Relaxed structures from a DFT study of Cl substituting for Si at the coincidence interface of tetragonal MoSi2(110) with Si-terminated 3C-SiC(111)

They can include metastable forms and reference structures, such as a clean host or a free molecule. Learned potentials proposed many of the starting structures, and made any amorphous part.

A periodic cell (C36ClMo24Si83), relaxed in r2SCAN with the first 30 atoms held:
144
Lattice="9.0347 0 0 4.4959 7.8367 0 -0.4958 0.0552 24.0466" pbc="T T T"
Si 1.462 2.623 20.817
Si 4.448 2.596 20.824
Si 2.939 5.212 20.77
Si 4.48 7.847 20.835
Si 7.48 7.832 20.814
Si 10.461 7.825 20.773
Si 7.458 2.603 20.939
Si 5.952 5.205 20.933
Si 8.965 5.215 20.911
C 11.989 6.964 21.324
C 2.941 1.724 21.387
C 5.919 1.68 21.503
C 4.384 4.33 21.497
C 7.455 4.339 21.492
C 10.521 4.354 21.494
C 8.992 6.992 21.493
C 9.02 1.738 21.565
C 5.98 6.989 21.563
Si 11.907 6.914 23.203
Si 2.877 1.684 23.277
Si 9.576 2.962 23.502
Mo 2.838 4.301 23.549
Si 7.32 6.858 23.499
Mo 5.127 0.347 23.55
Mo 0.604 0.367 23.583
Si 7.329 1.659 23.645
Si 5.136 2.99 23.623
Si 5.071 5.556 23.643
Mo 7.377 4.29 23.733
Si 9.638 5.598 23.667
Si 2.2 0.976 1.695
Si 2.23 3.598 1.726
Si 4.474 7.525 1.694
Si 8.983 7.535 1.724
Si 6.717 0.955 1.764
Mo 4.467 2.291 1.788
Mo 8.992 2.293 1.814
Si 6.735 3.604 1.819
Si 4.429 4.907 1.761
Si 8.982 4.905 1.816
Mo 6.723 6.211 1.812
Mo 11.243 6.215 1.814
Mo 1.079 0.352 4.031
Mo 5.601 0.367 4.047
Si 3.352 1.669 3.996
Si 7.872 1.667 4.021
Si 5.58 2.96 4.014
Si 10.104 2.963 4.018
Mo 3.343 4.267 4.047
Si 5.599 5.592 4.019
Si 10.132 5.598 4.021
Si 7.833 6.883 4.018
Si 12.355 6.884 4.029
Mo 7.856 4.277 4.071
Si 2.153 1.002 6.179
Si 6.725 1.026 6.284
Mo 4.445 2.328 6.315
Mo 8.992 2.34 6.306
Si 2.2 3.68 6.274
Si 6.741 3.659 6.288
Si 4.448 4.953 6.284
Si 8.974 4.953 6.3
Mo 6.715 6.267 6.305
Mo 11.241 6.266 6.297
Si 8.995 7.55 6.275
Si 4.46 7.57 6.318
Mo 5.593 0.414 8.521
Cl 3.365 1.737 8.52
Si 5.7 3.08 8.529
Mo 3.329 4.306 8.514
Mo 7.862 4.335 8.546
Mo 1.072 0.402 8.567
Si 7.883 1.698 8.58
Si 10.014 3.086 8.592
Si 10.139 5.647 8.609
Si 5.587 5.664 8.578
Si 7.86 6.823 8.576
Si 12.373 6.945 8.617
Mo 4.441 2.382 10.559
Si 6.709 1.085 10.791
Mo 8.978 2.404 10.805
Si 2.208 3.703 10.817
Si 6.701 3.682 10.813
Si 4.458 4.99 10.783
Mo 6.705 6.291 10.787
Mo 11.235 6.291 10.763
Si 8.981 7.61 10.798
Si 2.145 1.039 10.996
Si 8.968 5.012 10.975
Si 4.435 7.599 11.032
Si 4.472 2.534 13.103
Si 1.38 2.524 13.238
Si 7.545 2.548 13.247
Si 2.91 5.186 13.217
Si 6.016 5.208 13.234
Si 7.403 7.7 13.241
Si 10.49 7.717 13.224
Si 8.969 5.132 13.308
Si 4.445 7.752 13.373
C 2.95 1.662 13.807
C 5.99 1.665 13.816
C 4.465 4.298 13.799
C 7.468 4.277 13.942
C 10.48 4.265 13.913
C 8.956 6.892 13.885
C 8.98 1.653 14.004
C 5.943 6.896 14.011
C 11.97 6.89 13.974
Si 2.953 1.684 15.729
Si 5.981 1.688 15.746
Si 4.463 4.308 15.737
Si 7.466 4.296 15.814
Si 10.474 4.289 15.794
Si 8.957 6.909 15.786
Si 11.972 6.91 15.838
Si 8.981 1.689 15.855
Si 5.956 6.911 15.857
C 1.47 0.829 16.447
C 4.462 0.826 16.379
C 2.961 3.423 16.383
C 5.957 3.428 16.42
C 4.449 6.033 16.448
C 10.456 6.033 16.427
C 7.468 0.823 16.452
C 8.969 3.437 16.469
C 7.467 6.034 16.464
Si 1.466 0.845 18.315
Si 4.463 0.84 18.276
Si 7.474 0.84 18.327
Si 2.955 3.446 18.278
Si 5.963 3.449 18.333
Si 4.452 6.058 18.325
Si 10.458 6.054 18.305
Si 8.96 3.455 18.354
Si 7.462 6.045 18.351
C 1.443 2.59 18.942
C 4.456 2.578 18.935
C 2.938 5.185 18.903
C 4.463 7.815 18.948
C 7.462 7.796 18.94
C 10.456 7.803 18.905
C 7.462 2.566 19.009
C 5.941 5.194 19.004
C 8.974 5.196 19.004

A slab (C36ClMo24Si83, net moment 7.6 μB), relaxed in r2SCAN with the first 30 atoms held:
144
Lattice="9.0347 0 0 4.4959 7.8367 0 0 0 34.61" pbc="T T F"
Si 11.976 5.209 14.015
Si 10.463 7.821 14.015
Si 9.02 0.008 14.079
Si 4.449 2.593 14.068
Si 10.499 2.619 14.06
Si 7.482 7.828 14.06
Si 7.46 2.6 14.18
Si 5.953 5.201 14.18
Si 8.967 5.21 14.155
C 2.943 1.721 14.632
C 11.991 6.961 14.568
C 5.921 1.676 14.744
C 4.386 4.327 14.744
C 7.457 4.336 14.736
C 10.523 4.35 14.737
C 8.995 6.988 14.737
C 9.022 1.736 14.808
C 5.981 6.987 14.808
Si 11.908 6.913 16.448
Si 2.877 1.683 16.521
Si 9.576 2.962 16.745
Si 7.32 6.857 16.745
Mo 5.128 0.347 16.794
Mo 0.604 0.366 16.828
Mo 2.838 4.3 16.794
Si 7.329 1.659 16.888
Si 5.136 2.991 16.867
Si 5.072 5.556 16.888
Si 9.637 5.598 16.912
Mo 7.377 4.289 16.978
Cl 13.491 7.83 4.435
Si 4.47 2.605 6.494
Si 7.474 2.608 6.512
Si 10.485 2.607 6.503
Si 5.967 5.21 6.512
Si 8.971 5.212 6.501
Si 11.985 5.21 6.517
Si 7.465 7.822 6.503
Si 10.468 7.827 6.518
Si 13.486 7.827 6.512
C 2.96 1.731 7.107
C 5.972 1.733 7.136
C 8.983 1.722 7.125
C 4.461 4.342 7.136
C 7.471 4.344 7.146
C 10.476 4.342 7.134
C 5.95 6.96 7.125
C 8.965 6.951 7.135
C 11.989 6.96 7.125
Si 2.959 1.73 9.009
Si 5.973 1.734 9.037
Si 8.982 1.733 9.029
Si 4.462 4.342 9.037
Si 7.468 4.341 9.042
Si 10.474 4.339 9.031
Si 5.958 6.954 9.029
Si 8.961 6.951 9.032
Si 11.979 6.955 9.03
C 1.459 0.862 9.65
C 4.46 0.86 9.646
C 2.951 3.465 9.646
C 10.47 6.081 9.648
C 7.481 0.861 9.662
C 5.968 3.473 9.684
C 8.97 3.469 9.676
C 4.455 6.086 9.662
C 7.458 6.079 9.676
Si 1.461 0.863 11.541
Si 4.463 0.859 11.536
Si 2.951 3.469 11.536
Si 10.466 6.078 11.539
Si 7.483 0.86 11.558
Si 5.969 3.474 11.591
Si 8.961 3.472 11.582
Si 4.456 6.087 11.558
Si 7.457 6.069 11.582
C 11.978 5.209 12.139
C 10.464 7.823 12.139
C 4.457 2.598 12.178
C 7.468 2.582 12.242
C 10.475 2.604 12.175
C 5.941 5.217 12.242
C 8.975 5.214 12.224
C 7.457 7.815 12.175
C 13.499 7.835 12.182
Si 1.711 1.007 18.998
Si 10.774 3.626 19.03
Si 8.493 7.565 19.03
Si 13.022 7.558 19.006
Si 6.229 0.986 19.064
Mo 3.977 2.319 19.072
Mo 8.501 2.323 19.101
Si 6.241 3.631 19.122
Si 3.94 4.936 19.064
Si 8.493 4.935 19.118
Mo 6.231 6.242 19.101
Mo 10.753 6.244 19.099
Mo 0.601 0.364 21.332
Mo 5.115 0.364 21.337
Si 2.86 1.673 21.315
Si 7.384 1.673 21.326
Si 5.09 2.964 21.324
Si 9.62 2.968 21.328
Mo 2.847 4.28 21.337
Si 5.112 5.596 21.326
Si 9.641 5.6 21.323
Si 7.348 6.892 21.328
Si 11.871 6.892 21.329
Mo 7.366 4.282 21.357
Si 1.714 1.009 23.604
Si 6.244 1.015 23.598
Mo 3.984 2.324 23.578
Mo 8.496 2.328 23.588
Si 6.243 3.632 23.599
Si 10.76 3.632 23.588
Si 3.973 4.935 23.598
Si 8.49 4.933 23.603
Mo 6.233 6.235 23.588
Mo 10.755 6.245 23.6
Si 8.491 7.55 23.588
Si 13.012 7.553 23.585
Mo 0.624 0.377 25.793
Mo 5.11 0.367 25.824
Si 2.859 1.672 25.844
Mo 2.847 4.274 25.824
Mo 7.367 4.283 25.838
Si 7.401 1.646 25.907
Si 5.105 2.973 25.852
Si 9.608 2.966 25.88
Si 5.096 5.625 25.907
Si 9.647 5.604 25.884
Si 7.34 6.882 25.88
Si 11.881 6.897 25.914
Si 1.709 1.006 28.043
Mo 3.961 2.311 27.981
Mo 10.761 6.249 28.044
Si 6.187 1.034 28.121
Mo 8.476 2.336 28.055
Si 6.21 3.613 28.082
Si 10.788 3.624 28.084
Si 3.962 4.877 28.121
Si 8.484 4.93 28.071
Mo 6.23 6.214 28.055
Si 8.498 7.578 28.084

A slab (C36ClMo24Si83, net moment 8.6 μB), relaxed in r2SCAN with the first 30 atoms held:
144
Lattice="9.0347 0 0 4.4959 7.8367 0 0 0 34.61" pbc="T T F"
Si 11.976 5.209 14.015
Si 10.463 7.821 14.015
Si 9.02 0.008 14.079
Si 4.449 2.593 14.068
Si 10.499 2.619 14.06
Si 7.482 7.828 14.06
Si 7.46 2.6 14.18
Si 5.953 5.201 14.18
Si 8.967 5.21 14.155
C 2.943 1.721 14.632
C 11.991 6.961 14.568
C 5.921 1.676 14.744
C 4.386 4.327 14.744
C 7.457 4.336 14.736
C 10.523 4.35 14.737
C 8.995 6.988 14.737
C 9.022 1.736 14.808
C 5.981 6.987 14.808
Si 11.908 6.913 16.448
Si 2.877 1.683 16.521
Si 9.576 2.962 16.745
Si 7.32 6.857 16.745
Mo 5.128 0.347 16.794
Mo 0.604 0.366 16.828
Mo 2.838 4.3 16.794
Si 7.329 1.659 16.888
Si 5.136 2.991 16.867
Si 5.072 5.556 16.888
Si 9.637 5.598 16.912
Mo 7.377 4.289 16.978
Si 4.469 2.605 6.505
Si 7.475 2.604 6.509
Si 10.484 2.603 6.497
Si 5.964 5.213 6.509
Si 8.971 5.212 6.506
Si 11.987 5.213 6.515
Si 7.46 7.823 6.497
Si 10.472 7.828 6.515
Si 13.486 7.827 6.512
C 2.959 1.731 7.111
C 5.972 1.733 7.138
C 8.983 1.733 7.132
C 4.46 4.343 7.138
C 7.469 4.342 7.14
C 10.478 4.34 7.128
C 5.958 6.954 7.132
C 8.964 6.954 7.128
C 11.98 6.955 7.132
Si 2.959 1.73 9.01
Si 5.972 1.734 9.038
Si 8.982 1.734 9.032
Si 4.462 4.343 9.038
Si 7.467 4.341 9.04
Si 10.474 4.339 9.028
Si 5.959 6.953 9.032
Si 8.961 6.951 9.028
Si 11.979 6.955 9.033
C 4.46 0.86 9.647
C 2.951 3.466 9.647
C 10.468 6.08 9.649
C 1.459 0.862 9.651
C 7.481 0.861 9.663
C 5.968 3.473 9.685
C 8.97 3.472 9.678
C 4.455 6.086 9.663
C 7.46 6.077 9.678
Si 1.461 0.863 11.542
Si 4.463 0.858 11.535
Si 2.951 3.469 11.535
Si 10.466 6.078 11.539
Si 7.483 0.861 11.558
Si 5.969 3.474 11.591
Si 8.961 3.473 11.582
Si 4.456 6.087 11.558
Si 7.458 6.069 11.582
C 11.978 5.209 12.14
C 10.464 7.822 12.14
C 4.457 2.598 12.178
C 7.468 2.582 12.242
C 10.475 2.604 12.176
C 5.942 5.217 12.242
C 8.975 5.215 12.227
C 7.457 7.815 12.176
C 13.499 7.835 12.183
Si 1.71 1.007 19
Si 10.773 3.626 19.031
Si 8.492 7.565 19.031
Si 13.021 7.558 19.006
Si 6.228 0.985 19.065
Mo 3.975 2.319 19.071
Mo 8.5 2.323 19.102
Si 6.24 3.631 19.121
Si 3.94 4.936 19.064
Si 8.492 4.935 19.118
Mo 6.231 6.242 19.102
Mo 10.752 6.244 19.1
Mo 0.599 0.363 21.333
Mo 5.114 0.364 21.338
Si 2.858 1.671 21.314
Si 7.383 1.672 21.328
Si 5.09 2.964 21.321
Si 9.618 2.967 21.33
Mo 2.846 4.279 21.337
Si 5.11 5.596 21.326
Si 9.641 5.6 21.324
Si 7.346 6.891 21.329
Si 11.871 6.891 21.331
Mo 7.365 4.282 21.357
Si 1.709 1.005 23.603
Si 6.244 1.012 23.601
Mo 3.982 2.322 23.578
Mo 8.497 2.321 23.591
Si 6.242 3.631 23.594
Si 10.757 3.632 23.589
Si 3.973 4.936 23.596
Si 8.487 4.931 23.601
Mo 6.229 6.239 23.588
Mo 10.754 6.245 23.599
Si 8.49 7.547 23.59
Si 13.011 7.551 23.595
Mo 0.622 0.38 25.817
Mo 5.107 0.366 25.828
Si 2.867 1.681 25.81
Mo 2.847 4.273 25.821
Mo 7.36 4.282 25.822
Si 7.395 1.651 25.923
Si 5.101 2.969 25.85
Si 9.597 2.978 25.888
Si 5.097 5.619 25.916
Si 9.646 5.602 25.871
Si 7.348 6.871 25.885
Si 11.89 6.9 25.924
Si 1.754 0.987 27.988
Mo 3.954 2.307 27.978
Mo 10.757 6.239 28.029
Si 6.183 1.006 28.133
Mo 8.478 2.353 28.087
Si 6.209 3.593 28.054
Si 10.797 3.649 28.069
Si 3.957 4.888 28.124
Si 8.495 4.918 28.05
Mo 6.268 6.17 28.058
Si 8.521 7.554 28.103
Cl 0.511 0.852 29.937
